Relaxed structures: Fm-3m DyH2(111) on P42/nmc HfO2(101)

2 cells of DyH2(111) on 1 of HfO2(101), with [10-1] along [010]; the film is strained by −1.0% and −2.5% in the plane and +0.8% along its normal. The learned potential PET-MAD placed the film on the substrate, for up to three pairs of terminations. DFT then relaxed up to 6 Å on each side of the interface, with the rest of the substrate held and the rest of the film rigid, and the same atoms of each slab alone.

The interface (8 Dy, 16 H, 14 Hf and 28 O atoms), relaxed in r2SCAN+rVV10:
66
Lattice="3.5642 0 0 0 6.265 0 0 0 44.8" pbc="T T F"
O 1.766 5.683 6.655
O 0 2.238 6.858
Hf 1.776 1.302 7.489
Hf 0.012 4.524 7.586
O 1.786 3.644 8.17
O 3.558 0.114 8.415
O 1.778 1.509 9.557
O 0.002 4.261 9.819
Hf 1.781 3.38 10.415
Hf 0.001 0.277 10.459
O 1.782 5.679 11.042
O 0 2.149 11.309
O 1.782 3.565 12.499
O 0 0.022 12.784
Hf 0 2.3 13.374
Hf 1.782 5.433 13.374
O 1.782 1.446 13.965
O 0 4.168 14.249
O 1.782 5.593 15.43
O 0 2.05 15.715
Hf 1.782 1.196 16.305
Hf 0 4.328 16.305
O 1.782 3.474 16.896
O 0 6.196 17.18
O 1.782 1.356 18.362
O 0 4.077 18.646
Hf 0 0.091 19.237
Hf 1.782 3.223 19.237
O 1.782 5.502 19.827
O 0 1.959 20.111
O 1.782 3.383 21.299
O 0 6.108 21.585
Hf 3.563 2.124 22.179
Hf 1.782 5.25 22.174
O 1.782 1.265 22.782
O 0 3.994 23.051
O 1.782 5.406 24.235
O 0 1.886 24.494
Hf 1.782 1.021 25.102
Hf 3.563 4.177 25.113
O 1.782 3.278 25.737
O 0 6.067 25.944
H 1.782 1.09 27.193
H 3.564 4.078 27.342
Dy 1.781 3.092 28.132
Dy 3.564 6.245 28.157
H 3.564 2.045 28.837
H 1.782 5.171 28.825
H 1.781 3.086 30.362
H 3.563 6.206 30.389
Dy 3.564 2.021 31.101
Dy 1.782 5.161 31.11
H 1.781 0.977 31.902
H 3.563 4.101 31.891
H 0 2.022 33.331
H 1.782 5.155 33.331
Dy 1.78 0.969 34.103
Dy 3.562 4.102 34.103
H 1.782 3.048 34.904
H 0 6.18 34.904
H 1.786 0.963 36.379
H 0.004 4.095 36.379
Dy 1.788 3.043 37.095
Dy 0.006 6.176 37.095
H 0.007 1.99 38.052
H 1.789 5.123 38.052

The strained slab of Fm-3m DyH2(111) alone (8 Dy and 16 H atoms), relaxed in r2SCAN+rVV10:
24
Lattice="3.5642 0 0 0 6.265 0 0 0 24" pbc="T T F"
H 1.78 1.063 6.623
H 3.562 4.196 6.623
Dy 3.562 0.013 7.594
Dy 1.779 3.146 7.594
H 3.562 2.088 8.252
H 1.78 5.221 8.252
H 1.777 3.13 9.738
H 3.559 6.262 9.738
Dy 3.558 2.074 10.51
Dy 1.776 5.206 10.51
H 1.776 1.022 11.295
H 3.558 4.154 11.295
H 3.555 2.069 12.735
H 1.773 5.202 12.735
Dy 1.772 1.016 13.507
Dy 3.554 4.149 13.507
H 1.774 3.095 14.308
H 3.556 6.227 14.308
H 1.777 1.01 15.783
H 3.559 4.142 15.783
Dy 1.78 3.09 16.499
Dy 3.562 6.223 16.499
H 3.562 2.037 17.456
H 1.78 5.17 17.456
